Relaxed structures: P-3m1 Zr5Te6(10-11) on F-43m ZnTe(110)

1 cell of Zr5Te6(10-11) on 6 of ZnTe(110), with [1-210] along [001]; the film is strained by +3.8% and +3.4% in the plane and −2.2% along its normal. The learned potential PET-MAD placed the film on the substrate, for up to three pairs of terminations. DFT then relaxed up to 6 Å on each side of the interface, with the rest of the substrate held and the rest of the film rigid, and the same atoms of each slab alone.

The interface (90 Te, 54 Zn and 30 Zr atoms), relaxed in r2SCAN+rVV10:
174
Lattice="0 12.1707 0 -12.909 -6.0853 0 0 0 44.8" pbc="T T F"
Te -10.761 -1.686 7.083
Te -6.458 -1.686 7.083
Te -10.761 4.4 7.083
Te -6.458 4.4 7.083
Te -2.155 4.4 7.083
Te -2.155 10.485 7.083
Zn -8.611 -0.466 7.811
Zn -4.308 -0.466 7.811
Zn -8.611 5.62 7.811
Zn -4.308 5.62 7.811
Zn -0.005 5.62 7.811
Zn -0.005 11.705 7.811
Zn -10.759 -3.026 9.344
Zn -6.456 -3.026 9.344
Zn -10.759 3.059 9.344
Zn -6.456 3.059 9.344
Zn -2.153 3.059 9.344
Zn -2.153 9.144 9.344
Te -8.609 1.528 9.448
Te -4.306 1.528 9.448
Te -0.003 1.528 9.448
Te -8.609 7.613 9.448
Te -4.306 7.613 9.448
Te -0.003 7.613 9.448
Te -10.757 -1.538 11.552
Te -6.454 -1.538 11.552
Zn -8.605 -0.011 11.595
Zn -4.302 -0.011 11.595
Te -10.757 4.547 11.552
Te -6.454 4.547 11.552
Te -2.151 4.547 11.552
Zn -8.605 6.075 11.595
Zn -4.302 6.075 11.595
Zn 0.001 6.075 11.595
Te -2.151 10.633 11.552
Zn 0.001 12.16 11.595
Zn -10.758 -3.043 13.718
Zn -6.455 -3.043 13.718
Te -8.606 1.521 13.718
Te -4.303 1.521 13.718
Te 0 1.521 13.718
Zn -10.758 3.043 13.718
Zn -6.455 3.043 13.718
Zn -2.151 3.043 13.718
Te -8.606 7.607 13.718
Te -4.303 7.607 13.718
Te 0 7.607 13.718
Zn -2.151 9.128 13.718
Te -10.758 -1.521 15.869
Te -6.455 -1.521 15.869
Zn -8.606 0 15.869
Zn -4.303 0 15.869
Zn 0 0 15.869
Te -10.758 4.564 15.869
Te -6.455 4.564 15.869
Te -2.151 4.564 15.869
Zn -8.606 6.085 15.869
Zn -4.303 6.085 15.869
Zn 0 6.085 15.869
Te -2.151 10.649 15.869
Zn -10.758 -3.043 18.021
Zn -6.455 -3.043 18.021
Te -8.606 1.521 18.021
Te -4.303 1.521 18.021
Te 0 1.521 18.021
Zn -10.758 3.043 18.021
Zn -6.455 3.043 18.021
Zn -2.151 3.043 18.021
Te -8.606 7.607 18.021
Te -4.303 7.607 18.021
Te 0 7.607 18.021
Zn -2.151 9.128 18.021
Zn -8.53 -0.044 20.128
Te -10.732 4.579 20.113
Zn -4.335 6.025 20.124
Zn -0.027 6.005 20.098
Zn -12.888 6.094 20.148
Te -2.164 10.719 20.119
Te -10.74 -1.5 20.159
Te -2.18 4.497 20.221
Zn -8.583 6.109 20.159
Te -6.383 -1.556 20.252
Zn -4.328 0.101 20.263
Te -6.483 4.53 20.26
Zn -10.658 2.856 22.081
Zn -2.089 9.049 22.12
Te -12.877 1.47 22.197
Te -8.666 7.838 22.185
Te -12.837 -4.542 22.275
Te -8.476 1.427 22.291
Te -4.254 7.588 22.253
Zn -2.117 2.989 22.434
Zn -10.838 -2.778 22.473
Te -4.369 1.579 22.511
Zn -6.396 9.127 22.5
Zn -6.474 3.203 22.625
Zn -8.609 5.938 23.83
Zn -12.868 5.677 24.018
Te -10.572 4.353 24.199
Zn -4.075 5.883 24.177
Te -2.278 10.567 24.208
Zn -8.501 -0.191 24.446
Zn -12.815 0.092 24.426
Zn -4.491 -0.2 24.5
Te -1.95 4.481 24.648
Te -10.765 -1.461 24.748
Te -6.431 5.001 24.754
Te -6.502 -1.895 24.935
Te -7.1 1.756 25.83
Te -12.848 2.158 26.18
Te -12.769 -5.261 26.307
Zr -9.97 2.17 26.308
Zr -1.401 10.565 27.031
Te -3.73 0.351 27.201
Zr -1.888 2.688 27.197
Te -3.696 8.428 27.469
Te -9.568 -3.688 27.671
Te -4.099 4.427 27.715
Te -9.715 4.63 27.698
Zr -6.931 3.863 27.817
Zr -6.54 8.968 27.905
Zr -6.558 0.137 28.161
Te -9.911 0.211 28.317
Zr -11.752 -2.154 28.814
Zr -11.735 2.745 28.805
Zr -11.56 6.474 28.93
Te -0.679 6.325 29.248
Zr -4.188 -1.595 29.441
Zr -4.177 2.152 29.515
Te -6.722 6.415 29.467
Te -0.962 2.258 29.847
Zr -3.526 6.493 29.797
Te -0.928 10.582 29.812
Te -7.041 2.201 30.179
Te -7.035 -1.727 30.266
Zr -9.024 -4.038 30.446
Zr -9.008 4.612 30.47
Te -10.759 -1.781 31.512
Te -3.613 0.288 31.644
Te -10.764 2.381 31.583
Zr -0.807 4.721 31.655
Te -10.946 6.405 31.659
Zr -0.822 8.051 31.661
Te -3.788 4.339 31.758
Te -3.781 8.442 31.78
Zr -5.548 -1.504 32.797
Zr -5.491 2.137 32.773
Te -7.441 4.451 33.039
Te -7.583 8.291 33.207
Te -7.846 0.441 33.495
Te -0.746 2.206 33.475
Te -0.695 10.485 33.462
Zr -10.94 0.198 33.612
Zr -10.486 -3.689 33.762
Zr -10.291 4.492 33.76
Te -0.966 6.428 34.092
Zr -2.89 0.134 34.441
Zr -2.921 8.885 34.407
Zr -2.857 3.909 34.509
Te -4.642 6.488 35.039
Zr -8.069 -1.854 35.072
Zr -7.662 6.126 35.26
Zr -7.747 2.912 35.366
Te -5.06 -1.803 35.629
Te -4.889 2.011 35.606
Te -10.615 2.368 35.795
Te -10.822 -1.718 35.92
Zr -12.559 4.592 36.008
Te -10.484 6.516 35.986
Zr -0.046 2.127 36.143
Zr -4.671 4.473 36.908
Te -1.69 0.012 37.233
Te -1.892 4.064 37.295
Te -7.43 4.567 37.736

The strained slab of P-3m1 Zr5Te6(10-11) alone (36 Te and 30 Zr atoms), relaxed in r2SCAN+rVV10:
66
Lattice="0 12.1707 0 -12.909 -6.0853 0 0 0 25.6" pbc="T T F"
Te -6.994 2.055 6.716
Te -12.692 -5.504 7.083
Te -12.499 2.609 7.123
Zr -9.721 2.233 7.557
Zr -1.387 10.727 8.254
Zr -1.69 2.161 8.414
Te -3.84 0.239 8.515
Te -3.587 8.515 8.476
Te -3.807 4.315 8.624
Te -9.553 -3.62 8.804
Te -9.602 4.741 8.784
Zr -6.709 3.777 9.048
Zr -6.775 0.572 9.207
Zr -6.334 8.639 9.34
Te -9.887 0.264 9.458
Zr -11.655 2.87 9.932
Zr -11.75 -2.162 10.002
Zr -11.681 6.521 9.98
Te -0.712 6.4 10.36
Zr -4.17 -1.786 10.649
Zr -4.257 2.269 10.671
Zr -3.818 6.606 10.695
Te -6.745 6.303 10.848
Te -0.888 10.602 10.969
Te -0.948 2.264 11.063
Te -7.008 -1.596 11.311
Te -7.083 2.272 11.418
Zr -9.017 -3.973 11.577
Zr -9.071 4.604 11.612
Te -10.737 -1.735 12.643
Te -10.778 2.407 12.718
Te -3.595 0.324 12.76
Zr -0.789 4.757 12.771
Te -10.927 6.441 12.775
Zr -0.803 8.087 12.777
Te -3.77 4.375 12.874
Te -3.763 8.478 12.896
Zr -5.53 -1.468 13.913
Zr -5.472 2.173 13.889
Te -7.422 4.488 14.155
Te -7.564 8.328 14.322
Te -7.828 0.477 14.611
Te -0.728 2.242 14.591
Te -0.677 10.521 14.578
Zr -10.921 0.234 14.729
Zr -10.467 -3.653 14.878
Zr -10.272 4.528 14.876
Te -0.948 6.464 15.208
Zr -2.902 8.921 15.523
Zr -2.872 0.17 15.557
Zr -2.838 3.946 15.625
Zr -8.051 -1.818 16.188
Te -4.623 6.525 16.155
Zr -7.644 6.162 16.375
Zr -7.729 2.948 16.482
Te -5.042 -1.767 16.745
Te -4.87 2.047 16.722
Te -10.596 2.404 16.911
Te -10.803 -1.681 17.036
Zr -12.54 4.628 17.124
Te -10.465 6.553 17.102
Zr -0.028 2.163 17.259
Zr -4.653 4.509 18.024
Te -1.671 0.049 18.349
Te -1.873 4.101 18.411
Te -7.411 4.603 18.852
